Relaxed surfaces of TbNi2Si2 (I4/mmm)

Miller indices refer to the conventional cell with roughly a = 3.9 Å, c = 9.5 Å. A slab's termination, or an adsorbate's site, needn't be the most stable one. Unless it was free, the lattice is the bulk crystal's, which may come from another functional.

A (103) slab (6 Ni, 6 Si and 3 Tb atoms), relaxed in RPBE:
15
Lattice="4.0162 0 0 -2.0081 7.7011 0 0 0 21.6348" pbc="T T F"
Ni 2.008 1.404 8.012
Si 0.001 6.828 8.033
Tb 2.008 4.617 8.423
Si 0 2.304 8.535
Ni 2.009 7.633 8.847
Ni 0 6.055 10.214
Si 0 3.743 10.552
Tb 2.008 1.418 10.817
Si 2.008 6.794 11.083
Ni 2.008 4.482 11.421
Ni 0 2.904 12.788
Si 0 0.532 13.1
Tb 0 5.92 13.212
Ni 2.008 1.431 13.623
Si 2.008 3.708 13.601

A (103) slab with C added as an adsorbate (1 C, 12 Ni, 12 Si and 6 Tb atoms), relaxed in RPBE with the first 16 atoms held:
31
Lattice="2.0081 7.7011 0 -8.0324 0 0 0 0 21.6348" pbc="T T F"
Ni -6.024 1.404 6.762
Ni -2.008 1.404 6.762
Si -4.016 6.828 6.783
Si 0.001 6.828 6.783
Tb -6.024 4.617 7.173
Tb -2.008 4.617 7.173
Si -4.016 2.304 7.285
Si 0 2.304 7.285
Ni -6.024 7.633 7.597
Ni -2.008 7.633 7.597
Ni -4.016 6.055 8.964
Ni 0 6.055 8.964
Si -4.017 3.743 9.302
Si 0 3.743 9.302
Tb -6.024 1.418 9.567
Tb -2.008 1.418 9.567
Si -6.027 6.808 9.791
Si -2.004 6.795 9.826
Ni -6.022 4.491 10.229
Ni -2.01 4.49 10.159
Ni -4.001 2.858 11.489
Ni -0.019 2.891 11.484
Si -4.001 0.532 11.829
Si -0.016 0.593 11.772
Tb -4.044 5.977 12.072
Tb 0.028 5.969 12.077
Si -2.015 3.658 12.294
Ni -6.029 1.358 12.357
Ni -2.006 1.409 12.398
Si -6.02 3.576 12.409
C -6.022 5.252 12.977

A (103) slab with C added as an adsorbate (1 C, 12 Ni, 12 Si and 6 Tb atoms), relaxed in RPBE with the first 16 atoms held:
31
Lattice="2.0081 7.7011 0 -8.0324 0 0 0 0 21.6348" pbc="T T F"
Ni -6.024 1.404 6.762
Ni -2.008 1.404 6.762
Si -4.016 6.828 6.783
Si 0.001 6.828 6.783
Tb -6.024 4.617 7.173
Tb -2.008 4.617 7.173
Si -4.016 2.304 7.285
Si 0 2.304 7.285
Ni -6.024 7.633 7.597
Ni -2.008 7.633 7.597
Ni -4.016 6.055 8.964
Ni 0 6.055 8.964
Si -4.017 3.743 9.302
Si 0 3.743 9.302
Tb -6.024 1.418 9.567
Tb -2.008 1.418 9.567
Si -6.02 6.775 9.814
Si -2.012 6.806 9.833
Ni -6.008 4.481 10.246
Ni -2.026 4.497 10.248
Ni 0.002 2.841 11.42
Ni -4.022 3.008 11.604
Si -4.025 0.629 11.835
Si 0.014 0.552 11.768
Tb -4.012 5.988 11.972
Tb -0.001 6.147 12.015
Ni -2.008 1.53 12.342
Ni -6.024 1.501 12.354
Si -6.181 3.821 12.523
Si -1.851 3.84 12.529
C 0.001 3.981 12.978

A (103) slab with O added as an adsorbate (12 Ni, 1 O, 12 Si and 6 Tb atoms), relaxed in RPBE with the first 16 atoms held:
31
Lattice="2.0081 7.7011 0 -8.0324 0 0 0 0 21.6348" pbc="T T F"
Ni -6.024 1.404 6.762
Ni -2.008 1.404 6.762
Si -4.016 6.828 6.783
Si 0.001 6.828 6.783
Tb -6.024 4.617 7.173
Tb -2.008 4.617 7.173
Si -4.016 2.304 7.285
Si 0 2.304 7.285
Ni -6.024 7.633 7.597
Ni -2.008 7.633 7.597
Ni -4.016 6.055 8.964
Ni 0 6.055 8.964
Si -4.017 3.743 9.302
Si 0 3.743 9.302
Tb -6.024 1.418 9.567
Tb -2.008 1.418 9.567
Si -6.026 6.783 9.836
Si -2.005 6.792 9.853
Ni -6.021 4.442 10.159
Ni -2.012 4.497 10.187
Ni -4.022 2.924 11.527
Ni 0.001 2.959 11.519
Si -0.006 0.626 11.771
Si -4.01 0.542 11.852
Tb -4.154 5.971 12.101
Tb 0.133 5.957 12.094
Si -2.016 3.726 12.337
Ni -6.021 1.439 12.401
Ni -2.014 1.458 12.387
Si -6.023 3.686 12.361
O -6.017 5.125 13.258
